Relaxed point defects in Zn4Ta2O9 (P-3c1)

Each is one defect in a periodic cell, named by the atoms that it adds and removes. Nearby atoms may have rearranged, and its site needn't be the most stable one. Unless it was free, the lattice is the bulk crystal's, which may come from another functional.

Ta in place of one Zn atom (O72Ta17Zn31, charge +3), loosely relaxed in r2SCAN:
120
Lattice="10.344 0 0 5.172 8.9582 0 0 0 14.1514" pbc="T T T"
Ta 10.344 2.985 0.111
Zn 5.203 2.992 0.233
Zn 12.919 7.437 0.231
Zn 7.74 7.488 0.229
O 3.446 0.128 1.208
O 8.606 0.106 1.177
O 6.143 1.429 1.207
O 11.124 1.523 1.157
O 3.365 2.921 1.176
O 8.685 3.041 1.153
O 11.221 4.394 1.154
O 6.064 4.587 1.178
O 3.522 5.893 1.174
O 8.719 5.931 1.175
O 5.928 7.439 1.173
O 11.095 7.4 1.208
Ta 5.171 0 2.007
Ta 2.662 4.458 2.022
Ta 7.74 4.555 2.023
Ta 15.46 8.901 2.022
Zn 2.636 1.472 2.906
Zn 7.716 1.459 2.91
Zn 5.173 5.97 2.877
Zn 10.339 6.026 2.908
O 1.45 0.022 3.499
O 4.48 1.298 3.546
O 9.577 1.283 3.54
O 1.86 3.174 3.539
O 7.055 3.211 3.499
O 4.077 4.449 3.511
O 9.252 4.502 3.539
O 12.186 5.726 3.499
O 7.037 5.785 3.513
O 9.567 7.71 3.546
O 14.749 7.681 3.512
O 11.813 8.906 3.545
Zn 5.217 2.989 4.324
Zn 10.344 2.986 4.25
Zn 12.913 7.425 4.325
Zn 7.733 7.501 4.325
Ta 5.173 -0.001 5.099
Ta 10.333 0.029 5.094
Ta 7.79 4.475 5.092
Ta 12.911 4.454 5.092
O 6.048 4.379 5.846
O 13.699 6.011 5.845
O 6.115 7.527 5.847
O 5.947 1.544 5.883
O 11.119 1.543 5.887
O 3.534 3.049 5.897
O 8.707 3.037 5.886
O 11.208 4.379 5.887
O 8.523 6.014 5.897
O 11.293 7.517 5.886
O 8.621 8.857 5.885
O 13.805 8.853 5.896
Zn 2.588 1.49 6.845
Zn 7.755 1.492 6.844
Zn 5.172 5.972 6.812
Zn 10.346 5.975 6.846
Zn 5.174 2.987 7.319
Zn 10.345 2.986 7.287
Zn 7.757 7.465 7.32
Zn 12.931 7.464 7.319
O 1.712 0.094 8.271
O 6.894 0.11 8.267
O 4.217 1.435 8.264
O 9.413 1.44 8.275
O 6.985 2.95 8.27
O 1.806 2.951 8.276
O 4.312 4.587 8.283
O 9.472 4.564 8.276
O 6.802 5.918 8.282
O 11.995 5.913 8.269
O 4.405 7.408 8.283
O 9.58 7.41 8.268
Ta 5.172 0 9.049
Ta 2.591 4.477 9.06
Ta 7.757 4.484 9.063
Ta 15.512 8.955 9.06
Zn 2.607 1.477 9.839
Zn 7.735 1.481 9.838
Zn 5.172 5.972 9.841
Zn 10.347 5.998 9.839
O 8.887 0.041 10.63
O 0.771 1.264 10.62
O 5.901 1.282 10.603
O 3.281 3.194 10.631
O 8.468 3.176 10.621
O 11.451 4.515 10.621
O 8.522 5.721 10.631
O 11.093 7.683 10.604
O 8.869 8.949 10.603
O 6.274 4.473 10.655
O 13.667 5.766 10.655
O 5.92 7.674 10.654
Zn 10.344 2.986 10.918
Zn 5.129 2.973 11.3
Zn 7.792 7.434 11.297
Zn 12.942 7.509 11.297
Ta 7.712 4.468 12.144
Ta 12.943 4.524 12.147
Ta 5.206 8.924 12.146
Ta 10.346 8.957 12.119
O 4.469 1.566 12.934
O 9.339 7.564 12.934
O 12.055 8.784 12.937
O 9.601 1.565 13.028
O 6.879 3.032 13.027
O 11.947 3.051 13.029
O 9.485 4.338 13.026
O 4.287 4.377 12.965
O 6.994 6 12.965
O 12.115 5.963 13.025
O 14.58 7.535 12.964
O 6.867 8.921 13.025
Zn 7.664 1.387 13.915
Zn 2.728 1.464 13.911
Zn 5.172 5.972 13.924
Zn 10.298 6.105 13.912

Ta in place of one Zn atom (O72Ta17Zn31, charge +2, atomic moments summing to 0.8 μB), loosely relaxed in r2SCAN:
120
Lattice="10.344 0 0 5.172 8.9582 0 0 0 14.1514" pbc="T T T"
Ta 10.342 2.984 0.097
Zn 5.186 2.999 0.239
Zn 12.936 7.445 0.237
Zn 7.742 7.472 0.233
O 3.451 0.112 1.213
O 8.6 0.116 1.198
O 6.13 1.435 1.214
O 11.154 1.485 1.151
O 3.357 2.908 1.198
O 8.636 3.037 1.156
O 11.237 4.439 1.151
O 6.044 4.59 1.182
O 3.539 5.907 1.184
O 8.73 5.935 1.196
O 5.935 7.428 1.174
O 11.109 7.411 1.215
Ta 5.172 0 2.017
Ta 2.637 4.462 2.012
Ta 7.745 4.536 2.013
Ta 15.475 8.918 2.014
Zn 5.17 5.969 2.814
Zn 2.634 1.484 2.894
Zn 7.725 1.458 2.894
Zn 10.33 6.019 2.894
O 1.462 0.024 3.505
O 9.583 1.284 3.544
O 1.855 3.18 3.544
O 7.048 3.203 3.506
O 4.073 4.461 3.521
O 9.248 4.499 3.544
O 12.18 5.736 3.506
O 7.025 5.778 3.523
O 14.761 7.678 3.52
O 4.476 1.298 3.554
O 9.569 7.707 3.555
O 11.816 8.912 3.554
Zn 10.343 2.987 4.226
Zn 5.208 3.001 4.305
Zn 12.926 7.428 4.306
Zn 7.728 7.489 4.306
Ta 5.173 0 5.101
Ta 10.334 0.022 5.085
Ta 2.575 4.459 5.084
Ta 7.78 4.48 5.084
O 5.945 1.541 5.89
O 11.118 1.537 5.888
O 3.527 3.049 5.899
O 8.702 3.042 5.886
O 6.047 4.377 5.856
O 11.213 4.381 5.887
O 8.524 6.01 5.902
O 13.696 6.013 5.854
O 6.116 7.529 5.855
O 11.291 7.519 5.892
O 8.624 8.857 5.891
O 13.808 8.858 5.9
Zn 2.584 1.492 6.847
Zn 7.759 1.496 6.846
Zn 5.172 5.972 6.816
Zn 10.347 5.97 6.847
Zn 5.175 2.986 7.308
Zn 10.345 2.986 7.275
Zn 7.757 7.466 7.31
Zn 12.929 7.463 7.31
O 1.712 0.096 8.27
O 6.891 0.108 8.267
O 4.221 1.433 8.265
O 9.418 1.441 8.28
O 6.988 2.947 8.269
O 1.803 2.953 8.281
O 4.311 4.584 8.271
O 9.472 4.561 8.279
O 6.805 5.917 8.271
O 11.992 5.912 8.271
O 4.404 7.41 8.269
O 9.58 7.415 8.267
Ta 5.173 0 9.058
Ta 2.599 4.48 9.063
Ta 7.752 4.487 9.061
Ta 5.168 8.946 9.062
Zn 2.611 1.474 9.843
Zn 7.731 1.479 9.843
Zn 10.349 6.002 9.843
Zn 5.172 5.971 9.87
O 8.883 0.034 10.621
O 0.772 1.263 10.62
O 5.896 1.289 10.605
O 3.286 3.191 10.623
O 8.47 3.175 10.62
O 6.277 4.475 10.639
O 11.449 4.514 10.621
O 8.521 5.726 10.622
O 13.67 5.762 10.639
O 5.918 7.673 10.637
O 11.1 7.685 10.604
O 8.868 8.94 10.604
Zn 10.345 2.984 10.903
Zn 5.134 2.982 11.327
Zn 7.78 7.435 11.323
Zn 12.948 7.496 11.326
Ta 7.725 4.467 12.149
Ta 10.346 8.957 12.123
Ta 12.935 4.51 12.152
Ta 5.198 8.934 12.15
O 4.454 1.553 12.945
O 4.31 4.368 12.946
O 6.994 6.022 12.949
O 14.56 7.517 12.946
O 9.359 7.555 12.944
O 12.051 8.803 12.946
O 9.58 1.521 13.031
O 6.862 3.032 13.01
O 11.99 3.054 13.035
O 9.462 4.372 13.031
O 12.127 5.979 13.008
O 6.876 8.903 13.007
Zn 7.667 1.406 13.93
Zn 2.709 1.456 13.929
Zn 5.171 5.971 13.906
Zn 10.318 6.095 13.931

One Zn vacancy (O162Ta36Zn71, charge -2), loosely relaxed in r2SCAN:
269
Lattice="-15.5161 0 0 -7.758 -13.4373 0 -7.758 4.4791 14.1514" pbc="T T T"
Zn -18.103 -10.461 0.213
Zn -12.918 -10.438 0.243
Zn -15.517 -5.976 0.215
Zn -10.336 -5.972 0.211
Zn -5.164 -5.993 0.24
Zn -12.949 -1.495 0.242
Zn -2.593 -1.491 0.21
Zn -7.758 -10.453 0.279
Zn -7.758 -1.496 0.256
O -19.911 -10.494 1.149
O -9.405 -7.522 1.148
O -1.716 0.091 1.149
O -22.327 -12.023 1.176
O -17.163 -12.008 1.195
O -11.993 -12.004 1.181
O -14.749 -10.498 1.189
O -9.59 -10.489 1.18
O -17.22 -8.868 1.157
O -12.073 -8.849 1.195
O -6.872 -8.849 1.18
O -19.727 -7.519 1.194
O -14.582 -7.528 1.185
O -17.329 -6.007 1.184
O -12.157 -6.002 1.154
O -6.983 -6.01 1.178
O -14.639 -4.389 1.183
O -9.468 -4.383 1.196
O -4.302 -4.377 1.188
O -17.171 -3.052 1.153
O -6.813 -3.052 1.21
O -11.98 -3.048 1.191
O -14.748 -1.555 1.193
O -9.577 -1.536 1.21
O -4.402 -1.531 1.195
O -12.055 0.091 1.18
O -6.883 0.101 1.209
Ta -20.67 -8.984 2.007
Ta -15.526 -8.964 1.988
Ta -10.331 -8.934 2.007
Ta -18.101 -4.47 1.985
Ta -12.923 -4.489 1.985
Ta -7.755 -4.499 2
Ta -15.545 -0.006 2.005
Ta -10.359 0.004 2.001
Ta -5.16 0.008 2.001
Zn -20.732 -11.925 2.85
Zn -15.512 -11.944 2.828
Zn -12.95 -7.488 2.804
Zn -18.106 -7.438 2.804
Zn -15.489 -2.997 2.803
Zn -10.348 -2.985 2.826
Zn -5.173 -2.992 2.825
Zn -10.304 -11.92 2.851
Zn -7.753 -7.52 2.853
O -24.02 -12.257 3.516
O -18.85 -12.159 3.54
O -13.66 -12.148 3.549
O -11.082 -10.258 3.537
O -21.337 -10.197 3.518
O -16.279 -10.242 3.533
O -14.06 -8.979 3.531
O -19.169 -8.911 3.51
O -8.948 -8.907 3.519
O -21.441 -7.672 3.537
O -16.254 -7.674 3.524
O -11.143 -7.67 3.51
O -13.671 -5.764 3.521
O -8.492 -5.771 3.54
O -18.847 -5.732 3.53
O -16.621 -4.483 3.522
O -11.439 -4.502 3.533
O -6.274 -4.495 3.55
O -18.832 -3.182 3.53
O -13.642 -3.211 3.528
O -8.5 -3.202 3.543
O -16.234 -1.341 3.509
O -11.099 -1.28 3.549
O -5.911 -1.284 3.543
O -14.024 0.009 3.536
O -8.864 0 3.543
O -3.688 0.003 3.541
Zn -18.146 -10.419 4.259
Zn -12.905 -10.426 4.293
Zn -20.678 -6.01 4.294
Zn -15.514 -5.971 4.25
Zn -10.35 -6.031 4.259
Zn -18.05 -1.478 4.257
Zn -12.969 -1.486 4.29
Zn -7.759 -1.496 4.263
Ta -20.801 -9.023 5.061
Ta -15.521 -8.965 5.068
Ta -10.234 -9.028 5.061
Ta -18.106 -4.477 5.067
Ta -12.921 -4.482 5.067
Ta -7.766 -4.481 5.083
Ta -10.341 0.005 5.082
Ta -5.168 -0.009 5.083
Ta -15.515 0.131 5.059
O -12.035 -9.085 5.83
O -19.951 -7.434 5.829
O -14.562 -1.403 5.827
O -19.747 -10.391 5.883
O -14.579 -10.391 5.886
O -17.23 -9.059 5.882
O -14.746 -7.427 5.867
O -9.575 -7.431 5.883
O -22.346 -5.9 5.91
O -17.161 -5.915 5.866
O -11.987 -5.916 5.881
O -19.811 -4.577 5.887
O -14.645 -4.579 5.863
O -9.476 -4.577 5.891
O -12.159 -2.954 5.886
O -17.33 -2.947 5.877
O -6.989 -2.947 5.886
O -19.746 -1.442 5.892
O -9.4 -1.435 5.885
O -17.225 -0.101 5.884
O -12.037 -0.096 5.911
O -6.885 -0.103 5.886
O -9.568 1.533 5.89
O -4.409 1.511 5.911
O -24.979 -10.41 6.027
O -22.384 -9.001 6.024
O -14.704 1.489 6.025
Zn -18.155 -7.474 6.785
Zn -12.899 -7.511 6.782
Zn -15.493 -2.938 6.77
Zn -7.753 1.495 6.85
Zn -23.292 -7.448 6.883
Zn -20.687 -2.995 6.851
Zn -10.35 -2.986 6.85
Zn -18.112 1.464 6.885
Zn -12.904 1.496 6.883
Zn -23.275 -10.453 7.209
Zn -18.109 -10.44 7.284
Zn -12.903 -10.436 7.274
Zn -20.688 -6.008 7.274
Zn -15.516 -5.975 7.278
Zn -10.353 -5.989 7.286
Zn -18.086 -1.497 7.285
Zn -12.96 -1.479 7.274
Zn -7.759 -1.495 7.29
O -13.804 -8.858 8.246
O -16.462 -7.529 8.245
O -18.87 -6.018 8.246
O -13.698 -6.016 8.242
O -16.391 -4.383 8.245
O -13.874 -3.05 8.245
O -26.656 -10.508 8.325
O -21.459 -10.5 8.311
O -16.289 -10.493 8.262
O -24.144 -8.858 8.311
O -18.982 -8.851 8.265
O -21.632 -7.499 8.323
O -11.294 -7.538 8.266
O -24.057 -6.01 8.271
O -21.56 -4.386 8.262
O -11.217 -4.385 8.263
O -19.042 -3.048 8.262
O -8.699 -3.046 8.27
O -21.461 -1.535 8.271
O -16.275 -1.534 8.264
O -11.119 -1.535 8.261
O -18.975 0.083 8.271
O -13.78 0.083 8.321
O -8.631 0.095 8.269
O -16.466 1.434 8.312
O -11.277 1.439 8.271
O -6.113 1.435 8.262
Ta -25.861 -8.966 9.079
Ta -20.693 -8.958 9.078
Ta -15.516 -8.952 9.052
Ta -23.269 -4.481 9.068
Ta -18.096 -4.489 9.053
Ta -12.939 -4.487 9.051
Ta -20.692 0.002 9.067
Ta -15.511 0.001 9.079
Ta -10.347 -0.008 9.066
Zn -15.517 -2.985 9.829
Zn -23.277 -7.475 9.896
Zn -18.109 -7.472 9.852
Zn -12.925 -7.473 9.851
Zn -20.68 -2.993 9.875
Zn -10.351 -2.996 9.873
Zn -18.095 1.493 9.897
Zn -12.936 1.496 9.897
Zn -7.76 1.498 9.875
O -27.342 -8.953 10.631
O -22.165 -8.962 10.638
O -16.992 -8.955 10.598
O -25.126 -7.677 10.628
O -19.942 -7.682 10.63
O -14.774 -7.677 10.598
O -22.537 -5.76 10.616
O -17.361 -5.768 10.598
O -12.199 -5.764 10.598
O -24.753 -4.48 10.613
O -19.58 -4.488 10.6
O -14.413 -4.48 10.595
O -22.532 -3.201 10.61
O -17.358 -3.209 10.596
O -12.197 -3.199 10.597
O -19.951 -1.285 10.612
O -14.786 -1.292 10.627
O -9.608 -1.287 10.609
O -22.169 0 10.61
O -16.998 -0.009 10.626
O -11.821 -0.004 10.614
O -19.95 1.275 10.615
O -14.778 1.275 10.638
O -9.604 1.276 10.611
O -17.363 3.199 10.638
O -12.186 3.198 10.627
O -7.014 3.2 10.599
Zn -25.871 -5.971 11.335
Zn -20.685 -5.976 11.346
Zn -23.275 -1.496 11.337
Zn -18.1 -1.508 11.333
Zn -12.936 -1.499 11.341
Zn -20.69 2.985 11.346
Zn -10.336 2.989 11.333
Zn -15.515 -5.973 11.356
Zn -15.516 2.981 11.359
Ta -15.516 -8.955 12.147
Ta -18.096 -4.486 12.147
Ta -12.936 -4.483 12.146
Ta -25.864 -8.961 12.172
Ta -20.687 -8.958 12.171
Ta -23.277 -4.483 12.159
Ta -20.685 -0.006 12.159
Ta -15.516 -0.007 12.169
Ta -10.344 -0.001 12.158
O -29.32 -9.065 12.948
O -16.282 -7.423 12.947
O -19.047 -5.912 12.949
O -13.879 -5.914 12.944
O -26.733 -4.582 12.932
O -16.386 -4.588 12.946
O -18.872 -2.948 12.932
O -13.696 -2.947 12.948
O -24.143 -0.101 12.95
O -8.702 3.041 12.932
O -24.151 -9.061 12.979
O -18.969 -9.056 12.961
O -26.638 -7.424 12.963
O -21.456 -7.424 12.971
O -24.214 -5.92 12.958
O -21.564 -4.579 12.957
O -24.049 -2.946 12.952
O -21.631 -1.443 12.951
O -16.459 -1.444 12.962
O -11.283 -1.436 12.956
O -18.973 -0.097 12.956
O -13.8 -0.106 12.967
O -21.459 1.526 12.957
O -16.284 1.526 12.978
O -11.12 1.53 12.955
O -19.049 3.041 12.97
O -13.871 3.045 12.979
Zn -28.461 -7.468 13.94
Zn -23.27 -7.47 13.944
Zn -18.094 -7.455 13.941
Zn -25.873 -2.995 13.933
Zn -20.676 -2.997 13.933
Zn -15.508 -3.002 13.939
Zn -23.274 1.503 13.931
Zn -18.103 1.495 13.943
Zn -12.934 1.486 13.942
